Relaxed structures from a DFT study of O3 adsorbed on 4H-SiC(0001), with one OH on each top Si atom

They can include metastable forms and reference structures, such as a clean host or a free molecule. Learned potentials proposed many of the starting structures, and made any amorphous part.

A slab (C48H24O15Si48), relaxed in r2SCAN+rVV10 with the first 36 atoms held:
135
Lattice="10.6518 0 0 -5.3259 9.2248 0 0 0 28" pbc="T T F"
H 0 0 5
H 5.326 0 5
H 2.663 1.538 5
H 7.989 1.538 5
H 0 3.075 5
H 5.326 3.075 5
H -2.663 4.613 5
H 2.663 4.613 5
H 0 6.15 5
H 5.326 6.15 5
H -2.663 7.688 5
H 2.663 7.688 5
C 0 0 6.098
C 5.326 0 6.098
C 2.663 1.537 6.098
C 7.989 1.537 6.098
C 0 3.075 6.098
C 5.326 3.075 6.098
C -2.663 4.612 6.098
C 2.663 4.612 6.098
C 0 6.15 6.098
C 5.326 6.15 6.098
C -2.663 7.687 6.098
C 2.663 7.687 6.098
Si 3.551 0 6.729
Si 8.877 0 6.729
Si 0.888 1.537 6.729
Si 6.213 1.537 6.729
Si -1.775 3.075 6.729
Si 3.551 3.075 6.729
Si 0.888 4.612 6.729
Si 6.213 4.612 6.729
Si -1.775 6.15 6.729
Si 3.551 6.15 6.729
Si -4.438 7.687 6.729
Si 0.888 7.687 6.729
C 3.55 0.001 8.616
C 8.876 0.001 8.616
C 0.887 1.536 8.617
C 6.213 1.536 8.616
C -1.776 3.076 8.616
C 3.55 3.076 8.616
C 0.887 4.611 8.616
C 6.213 4.611 8.616
C -1.776 6.151 8.616
C 3.55 6.151 8.616
C -4.439 7.686 8.617
C 0.887 7.685 8.616
Si 2.662 1.539 9.246
Si 7.989 1.539 9.247
Si -0.001 3.073 9.248
Si 5.325 3.073 9.246
Si -2.663 4.614 9.247
Si 2.662 4.614 9.246
Si -0.001 6.148 9.247
Si 5.325 6.148 9.246
Si -2.663 7.689 9.247
Si 2.663 7.688 9.246
Si -0.001 9.223 9.246
Si 5.325 9.223 9.248
C 2.663 1.541 11.128
C 7.99 1.541 11.129
C 0 3.071 11.131
C 5.326 3.07 11.127
C -2.663 4.616 11.129
C 2.663 4.617 11.127
C 0 6.144 11.13
C 5.326 6.146 11.128
C -2.663 7.692 11.129
C 2.663 7.691 11.128
C 0 9.22 11.128
C 5.326 9.221 11.131
Si 1.775 0.006 11.765
Si 7.101 0.005 11.764
Si 4.438 1.531 11.764
Si 9.764 1.532 11.77
Si 1.776 3.081 11.765
Si 7.1 3.08 11.764
Si -0.888 4.606 11.769
Si 4.438 4.606 11.763
Si -3.551 6.156 11.764
Si 1.775 6.156 11.765
Si -0.888 7.68 11.766
Si 4.438 7.681 11.766
C 1.781 0.017 13.656
C 7.105 0.014 13.652
C 4.444 1.52 13.653
C 9.77 1.523 13.664
C 1.782 3.091 13.652
C 7.105 3.09 13.653
C -0.884 4.596 13.662
C 4.445 4.596 13.653
C -3.546 6.167 13.653
C 1.781 6.166 13.653
C -0.883 7.67 13.656
C 4.444 7.672 13.656
Si 2.676 1.557 14.264
Si 7.998 1.555 14.268
Si 0.016 3.058 14.274
Si 5.337 3.055 14.265
Si -2.655 4.63 14.263
Si 2.676 4.632 14.264
Si 0.014 6.131 14.271
Si 5.338 6.131 14.263
Si -2.651 7.707 14.266
Si 2.675 7.706 14.266
Si -5.313 9.207 14.27
Si 0.012 9.205 14.265
O 2.78 1.635 15.912
O 8.08 1.609 15.911
O 0.182 3.019 15.912
O 5.432 2.979 15.913
O -2.583 4.705 15.912
O 2.792 4.713 15.91
O 0.145 6.073 15.914
O 5.446 6.05 15.911
O -2.549 7.78 15.913
O 2.782 7.783 15.912
O -5.198 9.129 15.915
O 0.113 9.132 15.912
H 1.983 2.012 16.32
H 7.281 1.959 16.332
H 4.631 2.61 16.318
H 1.988 5.061 16.326
H 7.273 5.111 16.295
H 4.646 5.687 16.324
H 1.982 8.142 16.328
H -3.344 8.15 16.327
H -0.682 8.761 16.325
H 4.645 8.808 16.341
H -0.615 5.696 16.382
H -0.604 2.841 16.45
O 8.927 2.946 18.231
O -1.216 5.043 18.432
O -1.946 4.07 18.771

A slab (C48H24O15Si48), relaxed in r2SCAN+rVV10 with the first 36 atoms held:
135
Lattice="10.6518 0 0 -5.3259 9.2248 0 0 0 28" pbc="T T F"
H 0 0 5
H 5.326 0 5
H 2.663 1.538 5
H 7.989 1.538 5
H 0 3.075 5
H 5.326 3.075 5
H -2.663 4.613 5
H 2.663 4.613 5
H 0 6.15 5
H 5.326 6.15 5
H -2.663 7.688 5
H 2.663 7.688 5
C 0 0 6.098
C 5.326 0 6.098
C 2.663 1.537 6.098
C 7.989 1.537 6.098
C 0 3.075 6.098
C 5.326 3.075 6.098
C -2.663 4.612 6.098
C 2.663 4.612 6.098
C 0 6.15 6.098
C 5.326 6.15 6.098
C -2.663 7.687 6.098
C 2.663 7.687 6.098
Si 3.551 0 6.729
Si 8.877 0 6.729
Si 0.888 1.537 6.729
Si 6.213 1.537 6.729
Si -1.775 3.075 6.729
Si 3.551 3.075 6.729
Si 0.888 4.612 6.729
Si 6.213 4.612 6.729
Si -1.775 6.15 6.729
Si 3.551 6.15 6.729
Si -4.438 7.687 6.729
Si 0.888 7.687 6.729
C 3.55 0.001 8.616
C 8.877 0.001 8.617
C 0.887 1.536 8.617
C 6.214 1.536 8.617
C -1.775 3.076 8.617
C 3.551 3.076 8.616
C 0.887 4.611 8.617
C 6.214 4.611 8.616
C -1.775 6.151 8.616
C 3.551 6.151 8.616
C -4.439 7.686 8.617
C 0.888 7.686 8.616
Si 2.663 1.539 9.246
Si 7.989 1.539 9.247
Si -0.001 3.073 9.248
Si 5.326 3.073 9.246
Si -2.663 4.614 9.246
Si 2.663 4.614 9.246
Si 0 6.148 9.247
Si 5.326 6.148 9.246
Si -2.663 7.689 9.246
Si 2.663 7.688 9.246
Si 0 9.223 9.246
Si 5.325 9.224 9.248
C 2.663 1.541 11.127
C 7.99 1.542 11.131
C 0 3.07 11.131
C 5.326 3.07 11.128
C -2.663 4.617 11.129
C 2.663 4.617 11.128
C 0 6.145 11.129
C 5.326 6.145 11.129
C -2.663 7.691 11.128
C 2.663 7.691 11.128
C 0 9.22 11.127
C 5.325 9.221 11.132
Si 1.776 0.006 11.764
Si 7.101 0.005 11.763
Si 4.438 1.531 11.763
Si 9.764 1.532 11.771
Si 1.776 3.08 11.764
Si 7.101 3.081 11.764
Si -0.887 4.606 11.766
Si 4.438 4.606 11.764
Si -3.551 6.156 11.764
Si 1.775 6.156 11.765
Si -0.888 7.681 11.763
Si 4.438 7.681 11.765
C 1.782 0.017 13.654
C 7.106 0.014 13.651
C 4.444 1.521 13.654
C 9.769 1.522 13.669
C 1.782 3.09 13.652
C 7.106 3.092 13.654
C -0.882 4.596 13.657
C 4.444 4.596 13.654
C -3.545 6.167 13.655
C 1.781 6.166 13.657
C -0.883 7.671 13.653
C 4.444 7.67 13.656
Si 2.676 1.557 14.265
Si 7.996 1.554 14.267
Si 0.016 3.06 14.274
Si 5.338 3.056 14.262
Si -2.65 4.632 14.263
Si 2.676 4.63 14.265
Si 0.012 6.132 14.267
Si 5.338 6.13 14.266
Si -2.65 7.707 14.265
Si 2.675 7.707 14.266
Si -5.312 9.204 14.268
Si 0.012 9.205 14.264
O 2.782 1.632 15.912
O 8.045 1.615 15.916
O 0.183 3.021 15.912
O 5.443 2.98 15.911
O -2.537 4.703 15.91
O 2.792 4.709 15.911
O 5.443 6.05 15.913
O 0.111 6.069 15.914
O -2.543 7.782 15.912
O 2.779 7.788 15.913
O -5.187 9.115 15.911
O 0.11 9.13 15.912
H 1.98 1.991 16.326
H 7.243 2.017 16.289
H 4.644 2.618 16.325
H 1.983 5.037 16.333
H 7.313 5.038 16.34
H -0.694 5.722 16.329
H 4.641 5.692 16.326
H -3.342 8.146 16.325
H 1.98 8.153 16.324
H -0.689 8.759 16.319
H 4.668 8.777 16.347
H -0.6 2.828 16.449
O 8.786 2.95 18.255
O 9.884 1.1 18.415
O 8.872 1.781 18.732

A slab (C48H24O15Si48), relaxed in r2SCAN+rVV10 with the first 36 atoms held:
135
Lattice="10.6518 0 0 -5.3259 9.2248 0 0 0 28" pbc="T T F"
H 0 0 5
H 5.326 0 5
H 2.663 1.538 5
H 7.989 1.538 5
H 0 3.075 5
H 5.326 3.075 5
H -2.663 4.613 5
H 2.663 4.613 5
H 0 6.15 5
H 5.326 6.15 5
H -2.663 7.688 5
H 2.663 7.688 5
C 0 0 6.098
C 5.326 0 6.098
C 2.663 1.537 6.098
C 7.989 1.537 6.098
C 0 3.075 6.098
C 5.326 3.075 6.098
C -2.663 4.612 6.098
C 2.663 4.612 6.098
C 0 6.15 6.098
C 5.326 6.15 6.098
C -2.663 7.687 6.098
C 2.663 7.687 6.098
Si 3.551 0 6.729
Si 8.877 0 6.729
Si 0.888 1.537 6.729
Si 6.213 1.537 6.729
Si -1.775 3.075 6.729
Si 3.551 3.075 6.729
Si 0.888 4.612 6.729
Si 6.213 4.612 6.729
Si -1.775 6.15 6.729
Si 3.551 6.15 6.729
Si -4.438 7.687 6.729
Si 0.888 7.687 6.729
C 3.55 0.001 8.616
C 8.877 0.001 8.616
C 0.888 1.536 8.617
C 6.213 1.536 8.616
C -1.775 3.076 8.616
C 3.55 3.076 8.617
C 0.888 4.611 8.616
C 6.213 4.611 8.617
C -1.776 6.151 8.616
C 3.551 6.151 8.616
C -4.438 7.686 8.616
C 0.887 7.686 8.616
Si 2.663 1.539 9.247
Si 7.988 1.539 9.246
Si 0 3.073 9.246
Si 5.325 3.073 9.247
Si -2.664 4.614 9.247
Si 2.663 4.614 9.246
Si 0 6.148 9.246
Si 5.326 6.148 9.247
Si -2.663 7.689 9.247
Si 2.663 7.689 9.246
Si 0 9.223 9.247
Si 5.326 9.223 9.247
C 2.663 1.541 11.13
C 7.989 1.542 11.128
C 0 3.071 11.128
C 5.326 3.07 11.13
C -2.663 4.617 11.13
C 2.663 4.617 11.128
C 0 6.145 11.128
C 5.326 6.145 11.129
C -2.663 7.692 11.129
C 2.663 7.692 11.128
C 0 9.221 11.129
C 5.326 9.22 11.129
Si 1.775 0.005 11.766
Si 7.101 0.006 11.764
Si 4.438 1.53 11.767
Si 9.764 1.531 11.763
Si 1.775 3.082 11.763
Si 7.101 3.081 11.766
Si -0.888 4.606 11.765
Si 4.438 4.606 11.765
Si -3.551 6.157 11.766
Si 1.775 6.156 11.764
Si -0.887 7.681 11.764
Si 4.438 7.681 11.765
C 1.78 0.016 13.658
C 7.107 0.017 13.653
C 4.442 1.519 13.66
C 9.769 1.522 13.652
C 1.78 3.093 13.653
C 7.106 3.092 13.656
C -0.883 4.595 13.657
C 4.444 4.595 13.657
C -3.545 6.168 13.658
C 1.781 6.166 13.654
C -0.882 7.67 13.653
C 4.443 7.67 13.655
Si 2.672 1.557 14.263
Si 8.002 1.557 14.265
Si 0.012 3.055 14.263
Si 5.338 3.055 14.268
Si -2.651 4.632 14.268
Si 2.675 4.633 14.265
Si 0.013 6.131 14.265
Si 5.338 6.131 14.267
Si -2.649 7.707 14.271
Si 2.675 7.707 14.265
Si 0.014 9.203 14.267
Si 5.335 9.205 14.266
O 2.75 1.646 15.915
O 8.111 1.632 15.912
O 0.124 2.974 15.912
O 5.443 2.981 15.916
O -2.549 4.707 15.915
O 2.775 4.709 15.913
O 0.125 6.054 15.912
O 5.442 6.054 15.914
O -2.508 7.77 15.91
O 2.775 7.781 15.912
O -5.224 9.141 15.91
O 0.139 9.133 15.911
H 1.935 2.024 16.289
H 7.311 1.987 16.33
H -0.667 2.596 16.328
H 4.649 2.617 16.336
H 1.977 5.083 16.321
H 7.307 5.077 16.327
H -0.682 5.722 16.333
H 4.642 5.695 16.328
H 1.976 8.15 16.321
H 4.633 8.776 16.329
H -3.248 8.161 16.397
H -0.65 8.791 16.362
O 1.829 0.153 18.3
O 3.985 0.341 18.383
O 2.848 0.75 18.748

A slab (C48H24O15Si48), relaxed in r2SCAN+rVV10 with the first 36 atoms held:
135
Lattice="10.6518 0 0 -5.3259 9.2248 0 0 0 28" pbc="T T F"
H 0 0 5
H 5.326 0 5
H 2.663 1.538 5
H 7.989 1.538 5
H 0 3.075 5
H 5.326 3.075 5
H -2.663 4.613 5
H 2.663 4.613 5
H 0 6.15 5
H 5.326 6.15 5
H -2.663 7.688 5
H 2.663 7.688 5
C 0 0 6.098
C 5.326 0 6.098
C 2.663 1.537 6.098
C 7.989 1.537 6.098
C 0 3.075 6.098
C 5.326 3.075 6.098
C -2.663 4.612 6.098
C 2.663 4.612 6.098
C 0 6.15 6.098
C 5.326 6.15 6.098
C -2.663 7.687 6.098
C 2.663 7.687 6.098
Si 3.551 0 6.729
Si 8.877 0 6.729
Si 0.888 1.537 6.729
Si 6.213 1.537 6.729
Si -1.775 3.075 6.729
Si 3.551 3.075 6.729
Si 0.888 4.612 6.729
Si 6.213 4.612 6.729
Si -1.775 6.15 6.729
Si 3.551 6.15 6.729
Si -4.438 7.687 6.729
Si 0.888 7.687 6.729
C 3.551 0.001 8.617
C 8.877 0.001 8.617
C 0.888 1.536 8.617
C 6.213 1.536 8.617
C -1.775 3.076 8.617
C 3.55 3.076 8.617
C 0.888 4.611 8.617
C 6.213 4.611 8.617
C -1.775 6.151 8.617
C 3.55 6.151 8.617
C -4.438 7.686 8.617
C 0.888 7.686 8.617
Si 2.663 1.539 9.246
Si 7.989 1.539 9.246
Si 0 3.073 9.246
Si 5.326 3.073 9.247
Si -2.663 4.614 9.246
Si 2.663 4.614 9.246
Si 0 6.148 9.246
Si 5.326 6.148 9.246
Si -2.663 7.689 9.246
Si 2.663 7.689 9.246
Si -5.326 9.223 9.246
Si 0 9.223 9.247
C 2.663 1.542 11.129
C 7.989 1.542 11.129
C 0 3.07 11.129
C 5.326 3.07 11.129
C -2.663 4.617 11.129
C 2.663 4.617 11.129
C 0 6.145 11.129
C 5.325 6.145 11.129
C -2.663 7.692 11.129
C 2.663 7.692 11.129
C 0 9.22 11.13
C 5.326 9.22 11.129
Si 1.775 0.007 11.765
Si 7.101 0.007 11.765
Si 4.438 1.531 11.765
Si 9.764 1.531 11.763
Si 1.775 3.082 11.764
Si 7.101 3.081 11.764
Si -0.887 4.606 11.765
Si 4.438 4.606 11.765
Si -3.551 6.157 11.763
Si 1.775 6.156 11.765
Si -0.888 7.681 11.765
Si 4.438 7.681 11.764
C 1.78 0.017 13.656
C 7.106 0.018 13.657
C 4.443 1.52 13.656
C 9.769 1.52 13.653
C 1.781 3.093 13.655
C 7.106 3.092 13.655
C -0.882 4.595 13.656
C 4.443 4.595 13.656
C -3.547 6.168 13.653
C 1.78 6.167 13.656
C -0.882 7.67 13.657
C 4.443 7.67 13.655
Si 2.675 1.558 14.266
Si 8.001 1.558 14.265
Si 0.012 3.053 14.263
Si 5.338 3.055 14.267
Si -2.652 4.634 14.261
Si 2.675 4.632 14.266
Si 0.012 6.13 14.268
Si 5.338 6.13 14.265
Si -2.651 7.707 14.266
Si 2.675 7.707 14.265
Si -5.315 9.205 14.264
Si 0.012 9.205 14.267
O 2.778 1.634 15.914
O 8.119 1.633 15.914
O 0.106 2.961 15.912
O 5.446 2.982 15.913
O -2.553 4.723 15.906
O 2.776 4.705 15.914
O 0.127 6.053 15.915
O 5.445 6.059 15.912
O -2.543 7.782 15.913
O 2.782 7.782 15.913
O -5.22 9.131 15.913
O 0.119 9.13 15.914
H 1.983 2.006 16.326
H 7.326 1.985 16.349
H -0.665 2.513 16.294
H 4.651 2.622 16.335
H 1.98 5.074 16.329
H 7.304 5.087 16.327
H -0.668 5.706 16.349
H 4.654 5.687 16.332
H -3.342 8.134 16.334
H 1.981 8.138 16.329
H 4.638 8.748 16.318
H -0.68 8.77 16.331
O 7.483 3.48 18.365
O -1.916 3.511 18.496
O -1.359 4.639 18.549
